Relaxed crystal structures

Co2Sn (Cmcm), relaxed in r2SCAN:
{"group": "Cmcm", "cell": {"a": 4.283, "b": 7.569, "c": 5.127}, "sites": [["Co", "4a", 0, 0, 0], ["Co", "4c", 0, 0.3565, 0.25], ["Sn", "4c", 0, 0.6821, 0.25]]}
